Relaxed surfaces of PbTiO4 (P2/c)

Miller indices refer to the conventional cell with roughly a = 4.8 Å, b = 5.7 Å, c = 5.2 Å, beta = 91.0°. A slab's termination, or an adsorbate's site, needn't be the most stable one. Unless it was free, the lattice is the bulk crystal's, which may come from another functional.

A (22-1) slab (48 O, 12 Pb and 12 Ti atoms), relaxed in r2SCAN+rVV10:
72
Lattice="7.4658 0 0 3.3282 11.0265 0 0 0 23.8884" pbc="T T F"
O 7.677 1.642 7.205
Pb 2.151 2.986 7.191
O 5.239 10.468 7.335
O 5.556 0.828 7.592
O 7.243 4.283 7.569
O 9.982 9.359 7.618
Ti 6.222 2.762 7.84
O 4.517 3.481 7.835
O 5.088 7.029 7.76
O 3.872 6.411 7.934
Ti 3.523 10.879 7.864
Pb 7.121 10.964 8.125
O 8.041 6.687 8.907
O 1.997 4.309 9.005
O 2.775 1.573 9.058
Pb 2.425 7.826 9.062
O 7.295 9.158 9.117
Ti 6.169 7.595 9.245
Ti 7.713 4.849 9.301
O 6.637 3.001 9.598
Pb 4.07 4.714 9.572
O 0.2 0.032 9.693
O 4.539 8.386 9.756
O 5.939 5.742 9.864
O 4.778 0.416 10.577
O 3.051 6.22 10.809
O 9.457 8.952 10.841
Ti 3.015 1.484 10.896
Pb 6.623 1.382 10.997
O 4.006 3.157 11.014
O 6.732 7.928 11.157
O 1.294 2.066 11.342
O 7.937 4.869 11.321
Ti 7.729 9.57 11.271
O 5.98 10.608 11.261
Pb 4.114 9.612 11.434
O 6.304 2.783 12.547
Pb 6.812 6.263 12.454
O 4.947 5.267 12.627
Ti 3.198 6.305 12.618
O 10.455 11.006 12.568
O 4.194 7.947 12.732
O 3.592 1.692 12.874
Pb 8.441 3.467 12.892
Ti 4.583 3.365 12.993
O 8.935 6.923 13.047
O 7.875 9.655 13.079
O 2.82 4.433 13.312
O 4.987 10.133 14.024
O 6.387 7.489 14.133
O 7.398 4.817 14.195
Pb 3.528 0.135 14.316
O 0.961 1.848 14.29
Ti 7.351 0 14.587
Ti 4.757 8.28 14.644
O 4.823 3.276 14.83
O 3.631 6.717 14.771
Pb 8.501 8.05 14.827
O 5.601 0.54 14.884
O 2.885 9.189 14.981
Pb 3.805 4.911 15.764
Ti 1.376 2.087 16.048
Ti 7.403 4.996 16.024
O 7.054 9.465 15.954
O 3.081 1.368 16.053
O 5.838 8.846 16.128
O 0.355 0.566 16.319
O 2.042 4.021 16.296
O 8.41 6.517 16.27
O 5.687 5.408 16.553
Pb 5.447 1.863 16.697
O 7.387 3.207 16.683

A (111) slab (32 O, 8 Pb and 8 Ti atoms), relaxed in r2SCAN+rVV10:
48
Lattice="6.8819 0 0 3.1805 6.7545 0 0 0 26.0155" pbc="T T F"
O 3.384 6.233 7.38
O 7.534 6.2 7.5
O 5.247 4.116 7.644
Ti 5.708 0.406 8.248
O 7.098 1.976 8.22
O 2.414 3.666 8.168
Pb 7.216 4.235 8.243
Ti 3.902 4.929 8.53
Pb 2.213 1.493 8.73
O 4.295 1.623 9.086
O 5.235 6.244 9.415
O 9.312 6.102 9.654
O 7.091 4.357 10.373
O 4.307 4.283 10.468
O 2.015 2.228 10.767
Ti 5.657 5.551 11.197
Pb 4.12 2.344 11.261
O 6.196 1.781 11.373
O 3.847 0.113 11.531
Pb 9.086 6.317 11.743
Ti 7.522 3.081 11.762
O 4.31 6.434 12.197
O 2.068 4.352 12.482
O 6.137 4.284 12.621
O 3.925 2.47 13.394
O 7.994 2.403 13.534
O 5.752 0.32 13.818
Pb 0.976 0.438 14.272
Ti 2.54 3.673 14.253
O 6.215 6.642 14.485
O 3.866 4.973 14.643
Ti 4.405 1.204 14.818
Pb 5.942 4.411 14.754
O 8.048 4.526 15.249
O 5.756 2.472 15.548
O 2.972 2.398 15.643
O 0.75 0.652 16.361
O 4.828 0.511 16.601
O 5.768 5.132 16.929
Pb 7.85 5.262 17.286
Ti 6.161 1.825 17.485
Pb 2.846 2.519 17.773
O 7.648 3.089 17.847
O 2.965 4.779 17.796
Ti 4.354 6.349 17.768
O 4.816 2.639 18.372
O 2.528 0.555 18.515
O 6.679 0.521 18.636

A (111) slab (48 O, 12 Pb and 12 Ti atoms), relaxed in r2SCAN+rVV10 with the first 24 atoms held:
72
Lattice="6.8819 0 0 3.1805 6.7545 0 0 0 32.0788" pbc="T T F"
O 3.919 2.48 13.413
O 7.994 2.401 13.539
O 5.73 0.305 13.797
Pb 0.925 0.448 14.339
Ti 2.516 3.708 14.266
O 6.183 6.653 14.449
O 3.879 4.967 14.598
Pb 5.957 4.417 14.708
Ti 4.366 1.158 14.781
O 8.034 4.561 15.25
O 5.77 2.464 15.508
O 2.963 2.386 15.634
O 0.739 0.591 16.445
O 4.813 0.512 16.571
O 5.73 5.17 16.829
Ti 6.217 1.819 17.297
Pb 7.807 5.314 17.371
O 3.002 4.764 17.481
O 7.581 3.078 17.63
Pb 2.776 2.528 17.74
Ti 4.366 6.023 17.813
O 4.853 2.672 18.281
O 2.589 0.575 18.539
O 6.664 0.497 18.666
O 3.394 6.234 7.375
O 7.542 6.205 7.497
O 5.259 4.118 7.647
Ti 5.72 0.409 8.238
O 7.115 1.976 8.219
O 2.427 3.668 8.163
Pb 7.229 4.239 8.248
Ti 3.911 4.93 8.529
Pb 2.232 1.497 8.726
O 4.31 1.625 9.091
O 5.24 6.249 9.419
O 9.32 6.098 9.641
O 7.096 4.355 10.374
O 4.304 4.29 10.474
O 2.028 2.228 10.765
Ti 5.657 5.573 11.201
Pb 4.132 2.352 11.279
O 6.204 1.776 11.369
O 3.865 0.11 11.531
Pb 9.111 6.31 11.724
Ti 7.534 3.07 11.756
O 4.32 6.447 12.217
O 2.06 4.352 12.486
O 6.134 4.272 12.601
O 7.63 5.459 19.478
O 4.822 5.379 19.593
O 2.562 3.285 19.862
Ti 6.23 6.661 20.323
Pb 4.652 3.421 20.354
O 6.719 2.866 20.548
O 4.379 1.201 20.71
Pb 6.452 0.625 20.8
Ti 8.107 4.158 20.878
O 1.674 0.749 21.314
O 2.578 5.441 21.605
O 6.668 5.376 21.705
O 4.444 3.633 22.437
O 1.642 3.482 22.66
O 6.273 1.351 22.988
Pb 1.469 1.479 23.353
Ti 2.971 4.801 23.55
Ti 4.864 2.567 23.84
Pb 6.535 5.492 23.83
O 3.468 1.001 23.86
O 4.455 6.063 23.915
O 8.505 5.613 24.432
O 6.222 3.526 24.582
O 3.488 3.497 24.704
